Relaxed point defects in Y2MoO6 (C2/c)

Each is one defect in a periodic cell, named by the atoms that it adds and removes. Nearby atoms may have rearranged, and its site needn't be the most stable one. Unless it was free, the lattice is the bulk crystal's, which may come from another functional.

One interstitial Ta atom (Mo8O48TaY16, charge +3), loosely relaxed in r2SCAN:
73
Lattice="6.4956 5.5154 5.0863 -6.4956 5.5154 -5.0863 -3.3945 0 10.1542" pbc="T T T"
O -3.149 6.016 -1.819
O -5.783 4.738 -1.744
O -3.383 3.216 -1.225
O -1.425 7.99 -0.641
O -1.143 2.723 -0.455
Y -5.233 6.773 -0.525
O -1.272 5.231 0.135
Mo -2.441 3.941 0.327
O -6.879 5.782 0.483
O -4.178 4.673 0.619
Y -0.466 1.285 1.207
O -4.052 7.713 1.24
Y -0.31 7.026 1.343
O -2.273 3.096 1.874
Mo 1.875 3.881 2.23
Y -6.215 4.423 2.228
O -1.807 8.413 2.174
O -2.242 5.811 2.564
O 0.558 5.012 2.685
Mo -3.442 7.082 2.836
O 0.197 2.41 3.029
O -7.785 5.48 3.074
O -4.966 6.205 3.207
O 0.873 7.491 3.206
O 2.634 3.051 3.638
O -5.02 3.292 3.788
Y -1.267 3.949 3.841
Y -1.583 9.928 3.815
O 2.714 5.693 4.23
O -3.124 8.021 4.387
Y -6.98 6.939 4.555
Ta 1.179 8.79 4.611
O -2.811 2.639 4.666
O 5.24 5.396 4.706
Mo 1.115 6.245 4.826
O -0.625 5.818 4.987
O -3.107 5.216 5.122
Mo -4.316 3.968 5.364
O -0.546 8.664 5.477
Y 3.701 4.145 5.638
O -5.774 5.009 5.636
O -8.507 5.821 5.679
O -0.207 3.046 5.76
O 1.729 7.564 6.165
Y -2.145 7.062 6.322
Y -2.174 1.281 6.383
O -5.941 7.828 6.419
O 1.473 4.971 6.577
Y -7.566 4.28 6.846
O -4.028 3.175 6.974
O 4.301 5.727 7.226
O -3.621 8.487 7.159
Mo 0.046 3.993 7.275
O -1.231 5.23 7.523
O -3.88 5.966 7.677
Mo -5.2 7.137 7.951
O -1.457 2.724 8.059
Y 2.633 6.866 8.189
O -1.07 8.059 8.241
O 0.905 3.368 8.716
Y -2.921 4.168 8.828
Y -3.006 9.823 8.888
O 0.637 6.124 9.315
O 3.299 5.449 9.765
Mo -0.751 7.137 9.784
O -2.042 5.937 10.09
O -2.274 8.481 10.596
O -1.992 3.115 10.811
Y 1.8 4.267 10.772
O 0.073 7.822 11.264
O -0.177 4.945 11.887
O 2.562 5.727 12.289
Y 0.977 6.77 13.228

One interstitial Ta atom (Mo8O48TaY16, charge +1), loosely relaxed in r2SCAN:
73
Lattice="6.4956 5.5154 5.0863 -6.4956 5.5154 -5.0863 -3.3945 0 10.1542" pbc="T T T"
Y -4.41 4.212 -3.115
O -5.988 5.323 -2.099
O -3.307 6.085 -1.833
O -3.429 3.273 -1.176
Y -5.28 6.808 -0.563
O -1.6 7.869 -0.611
O -1.214 2.487 -0.354
O -1.508 5.063 0.139
Mo -2.829 3.886 0.424
O -6.83 5.706 0.42
O -4.154 5.042 0.775
Y -0.491 6.949 1.247
Y -0.461 1.114 1.271
O -4.454 7.963 1.51
O -2.382 3.076 1.99
Y -6.102 4.246 1.967
O -2.012 8.384 2.125
Mo 1.72 3.936 2.255
O 0.486 5.184 2.482
O -2.218 5.89 2.665
O 0.305 2.624 2.825
Mo -3.467 7.135 2.947
O -7.648 5.424 2.96
O 0.587 7.951 3.184
O -4.906 6.131 3.304
O -5.027 3.281 3.839
O 2.513 3.373 3.757
Y -1.243 9.824 3.848
Y -1.31 4.026 3.866
O 2.383 6.097 4.313
Y -6.902 6.786 4.533
O -3.124 7.91 4.52
O -2.801 2.604 4.693
O 5.134 5.252 4.692
Mo 0.952 7.114 4.739
O -0.31 5.883 5.002
O -3.02 5.13 5.196
Mo -4.334 3.934 5.382
O -8.514 5.713 5.514
O -0.596 8.402 5.548
O -0.323 3.011 5.647
Y 3.543 4.25 5.714
O -5.807 4.888 5.773
O 1.795 7.884 6.194
Y -2.079 1.27 6.384
Y -2.028 6.932 6.451
O -5.884 7.773 6.462
O -4.126 2.997 6.942
O 1.673 5.064 6.925
Mo 0.43 3.825 7.176
O 4.299 5.675 7.263
O -3.54 8.346 7.319
O -0.998 5.219 7.538
O -3.971 5.791 7.659
Mo -5.222 7.031 7.964
O -1.454 2.837 8.223
Y 2.693 6.785 8.272
O -1.003 8.044 8.289
Y -3.401 3.95 8.856
Y -2.913 9.865 8.91
O 0.905 3.275 9.064
Ta -0.626 4.611 9.415
O 0.77 6.048 9.494
O 3.528 5.339 9.826
Mo -0.868 7.196 9.878
O -2.284 5.847 9.954
O -2.421 8.421 10.603
O -1.841 3.204 10.67
Y 2.077 4.156 10.885
O -0.135 7.687 11.476
O -0.203 4.829 11.652
O 2.635 5.709 12.365
Y 0.954 6.735 13.291

One interstitial Ta atom (Mo8O48TaY16, charge -1), loosely relaxed in r2SCAN:
73
Lattice="6.4956 5.5154 5.0863 -6.4956 5.5154 -5.0863 -3.3945 0 10.1542" pbc="T T T"
Y -4.348 4.286 -3.137
O -5.97 5.326 -2.16
O -3.253 6.018 -1.821
O -3.446 3.231 -1.176
Y -5.216 6.813 -0.639
O -1.513 7.851 -0.601
O -1.146 2.51 -0.463
O -1.343 5.071 0.039
Mo -2.688 3.921 0.323
O -6.772 5.678 0.364
O -4.079 5 0.733
Y -0.469 1.153 1.223
Y -0.442 6.986 1.268
O -4.459 7.887 1.489
O -2.346 3.064 1.879
Y -6.07 4.214 1.911
O -1.999 8.398 2.096
Mo 1.704 3.914 2.211
O 0.486 5.161 2.459
O -2.175 5.865 2.607
O 0.257 2.579 2.845
O -7.618 5.31 2.93
Mo -3.465 7.098 2.884
O 0.585 7.908 3.203
O -4.905 6.089 3.3
O 2.6 3.23 3.718
Y -1.288 4.006 3.779
Y -1.202 9.796 3.773
O -5.088 3.253 3.869
O 2.38 6.05 4.386
Y -6.891 6.811 4.437
O -3.201 7.889 4.475
O -2.777 2.581 4.601
O 5.125 5.242 4.671
Mo 0.931 7.068 4.777
O -0.336 5.835 5.085
O -2.965 5.103 5.181
Mo -4.317 3.94 5.362
O -8.493 5.774 5.472
O -0.651 8.393 5.504
O -0.283 3.033 5.571
Y 3.484 4.228 5.669
O -5.745 4.954 5.766
Y -2.044 1.187 6.291
O 1.666 7.766 6.3
Y -2.004 6.871 6.491
O -5.888 7.771 6.482
O -4.046 2.991 6.882
O 1.598 4.917 7.076
Mo 0.241 3.721 7.185
O 4.289 5.682 7.206
O -3.499 8.329 7.311
O -3.905 5.803 7.662
O -1.398 2.541 7.937
O -1.099 5.065 7.87
Mo -5.194 7.031 7.974
Y 2.659 6.73 8.242
O -0.979 7.992 8.208
Y -3.157 3.901 8.736
Y -2.903 9.87 8.908
O 0.693 3.415 9.229
O 0.866 6.16 9.574
O 3.566 5.271 9.764
Mo -0.744 7.35 9.894
Ta -0.597 4.786 9.967
O -2.19 6.041 10.12
O -1.902 3.195 10.501
O -2.37 8.528 10.623
Y 2.167 4.116 10.874
O -0.043 7.866 11.494
O -0.013 5 11.876
O 2.694 5.702 12.34
Y 0.958 6.696 13.259

One interstitial Ta atom (Mo8O48TaY16, charge +5), loosely relaxed in r2SCAN:
73
Lattice="6.4956 5.5154 5.0863 -6.4956 5.5154 -5.0863 -3.3945 0 10.1542" pbc="T T T"
Y -4.029 4.257 -3.099
O -6.006 5.051 -2.177
O -3.284 6.04 -1.868
O -3.425 3.237 -1.207
O -1.432 7.805 -0.752
O -1.113 2.626 -0.576
Y -5.217 6.75 -0.564
O -1.406 5.114 0.044
Mo -2.74 3.973 0.305
O -6.83 5.667 0.392
O 0.768 8.684 0.621
O -4.102 5.019 0.76
Y -0.423 1.867 1.27
Y -0.425 6.834 1.27
Ta -0.425 10.06 1.269
O -4.051 7.745 1.351
O -2.261 3.143 1.871
O -1.617 8.684 1.919
Y -6.047 4.212 1.992
Mo 1.892 3.974 2.234
O 0.559 5.116 2.496
O -2.134 5.952 2.61
Mo -3.57 6.967 2.897
O -7.66 5.354 2.956
O 0.264 2.627 3.117
O -4.973 5.993 3.284
O 0.582 7.808 3.291
O 2.577 3.238 3.745
O -5.062 3.136 3.876
Y -1.225 4.088 3.893
Y -1.35 9.714 4.123
O -3.105 7.998 4.288
O 2.435 6.04 4.403
Y -7.053 6.837 4.498
O -2.713 2.655 4.658
O 5.157 5.048 4.713
Mo 0.968 7.048 4.828
O -3.037 5.191 5.058
O -0.295 5.814 5.128
Mo -4.322 3.957 5.316
Y 3.179 4.258 5.637
O -5.81 4.975 5.648
O -8.795 5.759 5.579
O -0.611 8.343 5.66
O -0.089 3.085 5.829
O 1.812 7.873 6.241
Y -2.121 1.231 6.346
Y -2.121 6.894 6.347
O -6.054 7.873 6.451
O -4.155 3.082 6.865
O 1.567 4.976 7.045
O -3.63 8.343 7.035
O 4.55 5.759 7.11
Mo 0.079 3.958 7.377
O -1.205 5.193 7.637
O -3.948 5.813 7.564
Mo -5.21 7.047 7.864
O -1.53 2.656 8.035
Y 2.811 6.836 8.195
O -1.137 7.997 8.406
Y -2.89 9.715 8.571
O 0.821 3.136 8.816
Y -3.019 4.088 8.8
O 0.732 5.992 9.408
O 3.42 5.353 9.736
Mo -0.672 6.965 9.795
O -2.109 5.951 10.083
Y 1.806 4.211 10.7
O -1.981 3.144 10.823
O -0.193 7.744 11.341
O -0.139 5.019 11.932
O 2.588 5.667 12.3
Y 0.976 6.751 13.256

One interstitial Ta atom (Mo8O48TaY16, atomic moments summing to 0.9 μB), loosely relaxed in r2SCAN:
73
Lattice="6.4956 5.5154 5.0863 -6.4956 5.5154 -5.0863 -3.3945 0 10.1542" pbc="T T T"
Y -4.405 4.213 -3.12
O -5.986 5.304 -2.095
O -3.297 6.054 -1.842
O -3.451 3.24 -1.184
Y -5.282 6.821 -0.576
O -1.565 7.84 -0.597
O -1.232 2.47 -0.36
O -1.525 5.042 0.13
Mo -2.845 3.863 0.415
O -6.838 5.714 0.421
O -4.169 5.028 0.761
Y -0.459 1.131 1.293
Y -0.481 6.919 1.255
O -4.457 7.969 1.512
O -2.398 3.072 1.988
Y -6.103 4.258 1.968
O -2.009 8.385 2.127
Mo 1.712 3.916 2.288
O 0.402 5.148 2.439
O -2.25 5.889 2.653
O 0.222 2.591 2.919
Mo -3.477 7.147 2.949
O -7.643 5.432 2.969
O 0.584 7.94 3.18
O -4.921 6.152 3.311
O 2.588 3.264 3.739
O -5.006 3.309 3.815
Y -1.287 4.028 3.845
Y -1.254 9.827 3.85
O 2.361 6.055 4.295
Y -6.917 6.822 4.542
O -3.119 7.917 4.524
O -2.808 2.607 4.696
O 5.13 5.243 4.69
Mo 0.952 7.102 4.727
O -0.324 5.889 5.008
O -3.022 5.142 5.202
Mo -4.327 3.938 5.379
O -8.518 5.724 5.521
O -0.588 8.407 5.55
O -0.342 3.027 5.677
Y 3.54 4.227 5.695
O -5.804 4.887 5.767
O 1.81 7.877 6.176
Y -2.073 1.286 6.385
O -5.844 7.745 6.443
Y -2.03 6.941 6.459
O -4.111 3.011 6.947
O 1.685 5.072 6.914
Mo 0.418 3.851 7.183
O 4.3 5.672 7.26
O -3.534 8.36 7.329
O -0.999 5.241 7.551
O -3.965 5.792 7.674
Mo -5.227 7.024 7.972
O -1.446 2.842 8.207
Y 2.693 6.788 8.27
O -1.005 8.058 8.292
Y -3.388 3.937 8.881
Y -2.908 9.87 8.92
O 0.916 3.299 9.063
Ta -0.617 4.623 9.451
O 0.781 6.082 9.472
O 3.52 5.341 9.829
Mo -0.86 7.204 9.881
O -2.284 5.858 9.953
O -1.797 3.219 10.638
O -2.42 8.425 10.613
Y 2.053 4.173 10.909
O -0.107 7.733 11.46
O -0.144 4.881 11.627
O 2.659 5.726 12.378
Y 0.926 6.695 13.257

One interstitial Ta atom (Mo8O48TaY16, charge +2, atomic moments summing to 0.9 μB), loosely relaxed in r2SCAN:
73
Lattice="6.4956 5.5154 5.0863 -6.4956 5.5154 -5.0863 -3.3945 0 10.1542" pbc="T T T"
O -3.137 6.005 -1.812
O -5.795 4.718 -1.73
O -3.407 3.216 -1.231
O -1.413 7.998 -0.646
O -1.073 2.683 -0.469
Y -5.222 6.731 -0.507
O -1.223 5.271 0.125
Mo -2.41 3.985 0.28
O -6.912 5.799 0.47
O -4.291 4.657 0.672
Y -0.51 1.311 1.214
O -4.06 7.709 1.244
Y -0.299 7.023 1.342
O -2.278 3.029 1.882
Mo 1.889 3.866 2.241
Y -6.199 4.435 2.223
O -1.812 8.401 2.168
O -2.248 5.809 2.564
O 0.565 5.002 2.672
Mo -3.445 7.076 2.837
O 0.245 2.402 3.027
O -7.784 5.488 3.075
O -4.977 6.216 3.222
O 0.863 7.471 3.206
O 2.66 3.037 3.649
O -5.039 3.302 3.807
Y -1.28 3.918 3.773
Y -1.587 9.912 3.823
O 2.716 5.685 4.227
O -3.122 8.026 4.385
Y -6.999 6.94 4.566
Ta 1.194 8.771 4.635
O -2.818 2.656 4.685
O 5.232 5.381 4.706
Mo 1.103 6.228 4.813
O -0.642 5.798 4.963
O -3.128 5.241 5.12
Mo -4.325 3.987 5.371
O -0.562 8.673 5.488
Y 3.697 4.137 5.631
O -5.79 5.022 5.653
O -8.522 5.828 5.685
O -0.22 3.042 5.751
O 1.679 7.521 6.18
Y -2.13 7.069 6.316
Y -2.179 1.293 6.383
O -5.934 7.827 6.425
O 1.461 4.958 6.54
Y -7.581 4.28 6.857
O -4.031 3.196 6.978
O 4.293 5.695 7.223
O -3.616 8.497 7.156
Mo 0.04 3.992 7.261
O -1.233 5.233 7.514
O -3.865 5.977 7.671
Mo -5.192 7.138 7.955
O -1.46 2.724 8.059
Y 2.68 6.912 8.164
O -1.069 8.068 8.239
O 0.9 3.383 8.713
Y -2.924 4.164 8.842
Y -3.003 9.835 8.892
O 0.657 6.144 9.301
O 3.298 5.461 9.76
Mo -0.73 7.148 9.78
O -2.011 5.943 10.09
O -2.273 8.487 10.593
O -1.95 3.118 10.81
Y 1.803 4.284 10.769
O 0.077 7.827 11.273
O -0.164 4.937 11.898
O 2.56 5.738 12.291
Y 0.989 6.791 13.258

One interstitial Ta atom (Mo8O48TaY16, charge +4, atomic moments summing to 0.9 μB), loosely relaxed in r2SCAN:
73
Lattice="6.4956 5.5154 5.0863 -6.4956 5.5154 -5.0863 -3.3945 0 10.1542" pbc="T T T"
O -5.821 4.826 -1.92
O -3.184 6.095 -1.839
O -3.482 3.311 -1.166
O -1.431 8 -0.651
Y -5.162 6.909 -0.541
O -1.181 2.705 -0.44
O -1.257 5.227 0.143
Mo -2.425 3.941 0.352
O -6.628 5.456 0.379
O -4.115 4.822 0.628
Y -0.452 1.231 1.221
O -4.09 7.753 1.274
Y -0.272 7.028 1.399
O -2.301 3.111 1.912
O -1.829 8.382 2.124
Mo 1.848 3.914 2.202
Y -6.186 4.291 2.362
O 0.537 5.063 2.572
O -2.225 5.806 2.584
Mo -3.458 7.047 2.828
O 0.223 2.458 2.984
O -7.76 5.457 3.019
O -4.962 6.15 3.21
O 0.824 7.631 3.43
O 2.59 3.168 3.68
Y -1.247 3.96 3.841
Y -1.684 9.814 3.765
O -5.01 3.201 3.884
O 2.628 5.793 4.33
O -3.146 7.996 4.368
Y -6.97 6.943 4.543
O -2.765 2.62 4.711
O 5.209 5.388 4.692
Ta 1.074 9.212 4.653
O -0.559 5.762 5.033
Mo 1.102 6.432 4.976
O -3.054 5.189 5.136
Mo -4.272 3.951 5.409
O -0.574 8.537 5.475
Y 3.674 4.153 5.614
O -5.735 5.015 5.611
O -8.504 5.796 5.601
O -0.148 2.972 5.746
O 1.701 7.765 6.204
Y -2.153 7.042 6.328
Y -2.109 1.187 6.366
O -5.956 7.867 6.426
O 1.441 5.073 6.635
Y -7.511 4.288 6.818
O -4.048 3.185 7.022
O 4.288 5.705 7.233
O -3.62 8.488 7.162
Mo 0.048 3.967 7.267
O -1.227 5.196 7.538
O -3.88 5.955 7.674
Mo -5.176 7.157 7.943
O -1.45 2.695 8.012
Y 2.651 6.857 8.214
O -1.065 8.034 8.271
O 0.897 3.372 8.715
Y -2.909 4.153 8.84
Y -3.003 9.828 8.908
O 0.654 6.1 9.366
O 3.33 5.43 9.793
Mo -0.736 7.116 9.818
O -2.035 5.929 10.099
O -2.264 8.473 10.627
O -1.961 3.115 10.775
Y 1.774 4.291 10.805
O 0.063 7.807 11.313
O -0.177 4.988 11.943
O 2.58 5.765 12.298
Y 0.962 6.783 13.246
